Relaxed structures from a DFT study of the fcc Cu(111) / fcc Ir(111) junction

They can include metastable forms and reference structures, such as a clean host or a free molecule. Learned potentials proposed many of the starting structures, and made any amorphous part.

The stack (Cu64Ir60), relaxed in r2SCAN under constraints:
124
Lattice="9.2675 0 0 -4.6338 8.0259 0 0 0 33" pbc="T T F"
Cu 5.347 0.206 6.5
Cu 2.852 0.823 6.5
Cu 0.356 1.441 6.5
Cu 7.129 2.058 6.5
Cu 4.634 2.675 6.5
Cu 2.139 3.293 6.5
Cu -0.356 3.91 6.5
Cu 6.416 4.527 6.5
Cu 3.921 5.145 6.5
Cu 1.426 5.762 6.5
Cu -1.069 6.38 6.5
Cu -3.564 6.997 6.5
Cu 3.208 7.614 6.5
Cu 1.426 0.412 8.54
Cu 8.198 1.029 8.54
Cu 5.703 1.646 8.54
Cu 3.208 2.264 8.54
Cu 0.713 2.881 8.54
Cu -1.782 3.498 8.54
Cu 4.99 4.116 8.54
Cu 2.495 4.733 8.54
Cu 0 5.351 8.54
Cu -2.495 5.968 8.54
Cu 4.277 6.585 8.54
Cu 1.782 7.203 8.54
Cu -0.713 7.82 8.54
Cu 4.265 1.193 10.525
Cu 3.516 3.724 10.547
Cu 6.795 0.638 10.564
Cu 1.798 1.843 10.573
Cu -0.704 2.468 10.612
Cu 6.043 3.081 10.567
Cu 1.061 4.337 10.598
Cu -1.454 4.918 10.616
Cu 5.329 5.536 10.584
Cu 2.864 6.206 10.566
Cu 0.359 6.79 10.569
Cu -2.14 7.356 10.573
Cu -4.595 8.022 10.582
Cu 4.468 2.618 12.478
Cu 5.419 0.29 12.581
Cu 2.879 0.671 12.583
Cu 0.394 1.423 12.625
Cu 2.075 3.227 12.643
Cu 3.831 5.125 12.622
Cu 1.516 5.872 12.591
Cu 3.27 7.76 12.61
Cu 7.074 2.192 12.656
Cu -0.349 3.951 12.658
Cu 6.296 4.498 12.67
Cu -0.949 6.348 12.653
Cu -3.506 6.902 12.652
Ir 0.382 0.047 14.791
Cu 7.37 1.231 14.825
Cu 2.825 1.481 14.799
Ir 0.491 2.759 14.785
Ir 5.213 2.76 14.786
Cu -1.788 4.03 14.784
Cu 2.854 4.037 14.8
Ir 0.422 5.398 14.788
Ir 5.156 5.398 14.825
Ir 2.808 6.6 14.792
Cu -1.89 6.806 14.822
Cu 4.987 0.013 14.886
Cu 2.012 0.027 16.905
Ir -0.307 1.44 16.946
Ir 4.339 1.475 16.93
Cu -0.358 4.1 16.948
Cu 4.28 4.1 16.944
Ir -2.663 5.374 16.947
Ir 1.934 5.401 16.939
Cu -0.371 6.764 16.936
Cu 1.986 8.023 16.93
Ir 6.65 2.649 16.951
Ir 1.982 2.694 16.958
Cu 4.305 6.75 16.968
Ir 3.55 0.044 19.119
Ir 8.186 0.045 19.147
Ir 1.223 1.361 19.137
Ir 5.857 1.356 19.139
Ir 1.23 4.056 19.139
Ir 5.871 4.056 19.126
Ir -1.091 5.397 19.148
Ir 3.541 5.394 19.148
Ir -3.383 6.716 19.14
Ir 1.247 6.711 19.138
Ir -1.081 2.716 19.16
Ir 3.552 2.714 19.152
Ir 0.465 0.031 21.372
Ir 5.095 0.034 21.362
Ir 2.782 1.375 21.37
Ir 7.415 1.375 21.373
Ir 0.462 2.704 21.397
Ir 5.101 2.707 21.386
Ir -1.857 4.058 21.383
Ir 2.778 4.054 21.372
Ir 0.47 5.386 21.386
Ir 5.104 5.386 21.379
Ir -1.851 6.72 21.382
Ir 2.782 6.721 21.384
Ir 2.004 0.036 23.597
Ir 6.638 0.036 23.597
Ir -0.312 1.374 23.597
Ir 4.321 1.374 23.597
Ir 2.004 2.711 23.597
Ir 6.638 2.711 23.597
Ir -0.312 4.049 23.597
Ir 4.321 4.049 23.597
Ir -2.629 5.387 23.597
Ir 2.004 5.387 23.597
Ir -0.312 6.724 23.597
Ir 4.321 6.724 23.597
Ir 3.549 0.036 25.835
Ir 8.183 0.036 25.835
Ir 1.232 1.374 25.835
Ir 5.866 1.374 25.835
Ir -1.085 2.711 25.835
Ir 3.549 2.711 25.835
Ir 1.232 4.049 25.835
Ir 5.866 4.049 25.835
Ir -1.085 5.387 25.835
Ir 3.549 5.387 25.835
Ir -3.402 6.724 25.835
Ir 1.232 6.724 25.835

The stack (Cu64Ir60), relaxed in r2SCAN under constraints:
124
Lattice="9.2675 0 0 -4.6338 8.0259 0 0 0 33" pbc="T T F"
Cu 5.347 0.206 6.5
Cu 2.852 0.823 6.5
Cu 0.356 1.441 6.5
Cu 7.129 2.058 6.5
Cu 4.634 2.675 6.5
Cu 2.139 3.293 6.5
Cu -0.356 3.91 6.5
Cu 6.416 4.527 6.5
Cu 3.921 5.145 6.5
Cu 1.426 5.762 6.5
Cu -1.069 6.38 6.5
Cu -3.564 6.997 6.5
Cu 3.208 7.614 6.5
Cu 1.426 0.412 8.54
Cu 8.198 1.029 8.54
Cu 5.703 1.646 8.54
Cu 3.208 2.264 8.54
Cu 0.713 2.881 8.54
Cu -1.782 3.498 8.54
Cu 4.99 4.116 8.54
Cu 2.495 4.733 8.54
Cu 0 5.351 8.54
Cu -2.495 5.968 8.54
Cu 4.277 6.585 8.54
Cu 1.782 7.203 8.54
Cu -0.713 7.82 8.54
Cu 6.804 0.641 10.517
Cu 4.261 1.193 10.54
Cu 0.357 6.722 10.542
Cu 0.044 0.026 10.555
Cu 1.809 1.844 10.606
Cu -0.738 2.489 10.583
Cu 6.01 3.103 10.572
Cu 3.53 3.702 10.571
Cu 1.055 4.299 10.626
Cu -1.454 4.921 10.612
Cu 5.338 5.57 10.584
Cu 2.848 6.196 10.578
Cu -2.12 7.378 10.583
Cu 5.441 0.111 12.433
Cu 3.315 7.76 12.547
Cu 0.328 1.573 12.595
Cu 6.999 2.142 12.603
Cu 4.508 2.535 12.555
Cu 3.92 5.128 12.58
Cu -3.53 7.023 12.633
Cu 2.871 0.705 12.683
Cu 2.108 3.261 12.69
Cu -0.411 3.948 12.697
Cu 6.324 4.536 12.696
Cu 1.525 5.759 12.677
Cu -0.994 6.325 12.661
Ir 0.527 0.431 14.771
Ir 5.103 0.436 14.805
Cu 2.778 1.864 14.808
Cu 0.517 3.115 14.824
Ir 5.215 3.114 14.824
Cu -1.757 4.439 14.841
Ir 2.76 4.502 14.8
Cu 0.394 5.725 14.837
Ir 5.112 5.782 14.772
Ir 2.705 7.08 14.828
Cu -1.8 7.15 14.792
Cu 7.563 1.797 14.872
Ir 6.622 0.406 16.928
Ir 2.032 0.471 16.941
Cu -0.263 1.824 16.94
Ir 4.339 1.81 16.938
Cu 6.781 3.106 16.948
Cu 1.974 3.152 16.944
Cu -0.28 4.436 16.946
Ir 4.371 4.428 16.93
Cu -0.303 7.078 16.922
Ir 4.338 7.144 16.925
Cu 1.946 5.731 16.99
Ir -2.591 5.775 16.955
Ir 8.2 0.445 19.137
Ir 3.575 0.461 19.135
Ir 1.26 1.803 19.141
Ir 5.898 1.785 19.138
Ir 3.574 3.138 19.145
Ir 5.909 4.46 19.142
Ir -1.053 5.802 19.138
Ir 3.575 5.795 19.146
Ir -3.37 7.153 19.12
Ir -1.047 3.122 19.159
Ir 1.249 4.461 19.169
Ir 1.252 7.137 19.151
Ir 0.494 0.455 21.381
Ir 5.129 0.452 21.389
Ir 2.81 1.789 21.378
Ir 7.441 1.788 21.372
Ir 0.491 3.125 21.381
Ir 5.126 3.134 21.382
Ir -1.816 4.465 21.384
Ir 2.807 4.468 21.388
Ir 0.495 5.802 21.378
Ir 5.129 5.803 21.371
Ir -1.823 7.139 21.385
Ir 2.805 7.141 21.384
Ir 2.034 0.451 23.599
Ir 6.668 0.451 23.599
Ir -0.282 1.788 23.599
Ir 4.351 1.788 23.599
Ir 2.034 3.126 23.599
Ir 6.668 3.126 23.599
Ir -0.282 4.464 23.599
Ir 4.351 4.464 23.599
Ir -2.599 5.801 23.599
Ir 2.034 5.801 23.599
Ir -0.282 7.139 23.599
Ir 4.351 7.139 23.599
Ir 3.579 0.451 25.838
Ir 8.213 0.451 25.838
Ir 1.262 1.788 25.838
Ir 5.896 1.788 25.838
Ir -1.055 3.126 25.838
Ir 3.579 3.126 25.838
Ir 1.262 4.464 25.838
Ir 5.896 4.464 25.838
Ir -1.055 5.801 25.838
Ir 3.579 5.801 25.838
Ir -3.372 7.139 25.838
Ir 1.262 7.139 25.838

The stack (Cu64Ir60), relaxed in r2SCAN under constraints:
124
Lattice="9.2675 0 0 -4.6338 8.0259 0 0 0 33" pbc="T T F"
Cu 5.347 0.206 6.5
Cu 2.852 0.823 6.5
Cu 0.356 1.441 6.5
Cu 7.129 2.058 6.5
Cu 4.634 2.675 6.5
Cu 2.139 3.293 6.5
Cu -0.356 3.91 6.5
Cu 6.416 4.527 6.5
Cu 3.921 5.145 6.5
Cu 1.426 5.762 6.5
Cu -1.069 6.38 6.5
Cu -3.564 6.997 6.5
Cu 3.208 7.614 6.5
Cu 1.426 0.412 8.54
Cu 8.198 1.029 8.54
Cu 5.703 1.646 8.54
Cu 3.208 2.264 8.54
Cu 0.713 2.881 8.54
Cu -1.782 3.498 8.54
Cu 4.99 4.116 8.54
Cu 2.495 4.733 8.54
Cu 0 5.351 8.54
Cu -2.495 5.968 8.54
Cu 4.277 6.585 8.54
Cu 1.782 7.203 8.54
Cu -0.713 7.82 8.54
Cu 6.795 0.593 10.55
Cu 4.283 1.163 10.548
Cu -0.725 2.505 10.541
Cu 6.02 3.094 10.54
Cu 0.03 0.034 10.582
Cu 1.805 1.861 10.583
Cu 3.552 3.701 10.599
Cu 1.071 4.308 10.594
Cu -1.483 4.942 10.562
Cu 5.327 5.579 10.601
Cu 2.873 6.179 10.613
Cu 0.366 6.735 10.57
Cu -2.15 7.399 10.566
Cu 7.079 2.089 12.5
Cu 4.585 2.485 12.538
Cu 5.488 0.066 12.577
Cu 2.853 0.795 12.615
Cu 0.307 1.642 12.585
Cu -0.457 4.05 12.596
Cu -1.106 6.384 12.58
Cu 3.366 7.694 12.643
Cu 2.129 3.302 12.683
Cu 6.277 4.469 12.654
Cu 3.93 5.082 12.692
Cu 1.542 5.737 12.65
Cu -3.539 7.042 12.671
Ir 0.342 0.515 14.8
Cu 2.641 2.002 14.8
Cu 7.285 1.975 14.826
Ir 0.373 3.249 14.783
Ir 4.997 3.394 14.778
Cu -1.957 4.654 14.822
Cu 2.614 4.656 14.787
Ir 0.213 5.953 14.758
Cu 4.944 5.976 14.791
Cu 2.494 7.266 14.808
Ir -1.991 7.378 14.775
Ir 4.86 0.737 14.865
Ir 6.412 0.631 16.921
Ir -0.468 1.943 16.906
Cu -0.524 4.663 16.937
Ir 4.165 4.666 16.918
Cu -2.765 6.02 16.93
Cu 1.769 5.985 16.908
Cu -0.505 7.306 16.949
Cu 1.869 0.616 16.96
Cu 4.068 1.984 16.979
Ir 6.409 3.34 16.954
Ir 1.805 3.351 16.966
Ir 4.107 7.301 16.952
Ir 8.002 0.629 19.117
Ir 1.048 1.984 19.135
Ir 5.675 1.966 19.132
Ir -1.269 3.314 19.127
Ir 3.358 3.32 19.142
Ir 5.692 4.655 19.14
Ir 3.364 5.983 19.136
Ir -3.581 7.321 19.145
Ir 1.048 7.326 19.14
Ir 3.359 0.63 19.161
Ir 1.046 4.659 19.152
Ir -1.264 5.993 19.157
Ir 0.288 0.639 21.382
Ir 4.911 0.635 21.377
Ir 2.595 1.977 21.366
Ir 7.233 1.973 21.364
Ir 0.282 3.317 21.384
Ir 4.923 3.311 21.382
Ir 2.594 4.646 21.388
Ir -2.037 4.65 21.375
Ir 0.281 5.992 21.37
Ir 4.913 5.987 21.371
Ir -2.037 7.324 21.376
Ir 2.597 7.327 21.383
Ir 1.822 0.639 23.595
Ir 6.456 0.639 23.595
Ir -0.495 1.976 23.595
Ir 4.139 1.976 23.595
Ir 1.822 3.314 23.595
Ir 6.456 3.314 23.595
Ir -0.495 4.652 23.595
Ir 4.139 4.652 23.595
Ir -2.812 5.989 23.595
Ir 1.822 5.989 23.595
Ir -0.495 7.327 23.595
Ir 4.139 7.327 23.595
Ir 3.366 0.639 25.834
Ir 8 0.639 25.834
Ir 1.049 1.976 25.834
Ir 5.683 1.976 25.834
Ir -1.267 3.314 25.834
Ir 3.366 3.314 25.834
Ir 1.05 4.652 25.834
Ir 5.683 4.652 25.834
Ir -1.267 5.989 25.834
Ir 3.366 5.989 25.834
Ir -3.584 7.327 25.834
Ir 1.049 7.327 25.834

One of the parted halves (Ir60), relaxed in r2SCAN with the first 24 atoms held:
60
Lattice="9.2675 0 0 -4.6338 8.0259 0 0 0 33" pbc="T T F"
Ir 2.034 0.451 23.599
Ir 6.668 0.451 23.599
Ir -0.282 1.788 23.599
Ir 4.351 1.788 23.599
Ir 2.034 3.126 23.599
Ir 6.668 3.126 23.599
Ir -0.282 4.464 23.599
Ir 4.351 4.464 23.599
Ir -2.599 5.801 23.599
Ir 2.034 5.801 23.599
Ir -0.282 7.139 23.599
Ir 4.351 7.139 23.599
Ir 3.579 0.451 25.838
Ir 8.213 0.451 25.838
Ir 1.262 1.788 25.838
Ir 5.896 1.788 25.838
Ir -1.055 3.126 25.838
Ir 3.579 3.126 25.838
Ir 1.262 4.464 25.838
Ir 5.896 4.464 25.838
Ir -1.055 5.801 25.838
Ir 3.579 5.801 25.838
Ir -3.372 7.139 25.838
Ir 1.262 7.139 25.838
Ir 2.03 0.451 16.94
Ir 6.664 0.451 16.94
Ir -0.287 1.789 16.94
Ir 4.347 1.789 16.94
Ir 2.03 3.126 16.94
Ir 6.664 3.126 16.94
Ir -0.287 4.464 16.94
Ir 4.347 4.464 16.94
Ir -2.604 5.802 16.94
Ir 2.03 5.802 16.94
Ir -0.287 7.139 16.94
Ir 4.347 7.139 16.94
Ir 3.577 0.451 19.135
Ir 8.211 0.451 19.135
Ir 1.261 1.789 19.135
Ir 5.894 1.789 19.135
Ir -1.056 3.126 19.135
Ir 3.577 3.126 19.135
Ir 1.26 4.464 19.135
Ir 5.894 4.464 19.135
Ir -1.056 5.802 19.136
Ir 3.577 5.802 19.135
Ir -3.373 7.139 19.135
Ir 1.261 7.139 19.135
Ir 0.488 0.451 21.371
Ir 5.122 0.451 21.371
Ir 2.805 1.789 21.371
Ir 7.439 1.789 21.371
Ir 0.488 3.126 21.371
Ir 5.122 3.126 21.371
Ir -1.829 4.464 21.371
Ir 2.805 4.464 21.371
Ir 0.488 5.802 21.371
Ir 5.122 5.802 21.371
Ir -1.829 7.14 21.371
Ir 2.805 7.139 21.371
